Relaxed structures from a DFT study of these cases:
- cleavage on the (210) plane of TiN (Fm-3m)
- the (210) surface of TiN (Fm-3m); cut between atomic planes 0.95 Å apart, with Ti and N outermost on both sides

They can include metastable forms, forms that only their symmetry keeps from distorting, and reference structures, such as a clean host or a free molecule. Many lattices were held, and may come from another functional. Learned potentials proposed many of the starting structures, and made any amorphous part.

A slab (17 N and 17 Ti atoms), relaxed in r2SCAN with the first 10 atoms held:
34
Lattice="4.2314 0 0 2.1157 4.7309 0 0 0 27.6" pbc="T T F"
Ti 2.115 0.946 11.927
N 4.231 0.946 11.927
N 2.115 2.839 12.873
Ti 4.231 2.839 12.873
Ti 0 0 13.819
N 2.115 0 13.819
Ti 2.115 1.892 14.766
N 4.231 1.892 14.766
N 2.115 3.785 15.712
Ti 4.231 3.785 15.712
N 2.115 3.871 6.245
Ti 4.231 3.898 6.427
N 2.115 0.901 7.188
Ti 4.231 0.841 7.318
Ti 2.115 2.725 8.032
N 4.231 2.838 8.104
N 2.115 4.708 9.089
Ti 4.231 4.714 9.138
N 2.115 1.893 10.022
Ti 4.231 1.944 10.006
Ti 2.115 3.778 10.982
N 4.231 3.785 11.006
N 2.115 0.946 16.633
Ti 4.231 0.953 16.657
Ti 2.115 2.787 17.633
N 4.231 2.838 17.617
Ti 2.115 0.017 18.5
N 4.231 0.023 18.55
N 2.115 1.893 19.535
Ti 4.231 2.006 19.607
Ti 2.115 3.89 20.321
N 4.231 3.83 20.451
Ti 2.115 0.833 21.212
N 4.231 0.86 21.394
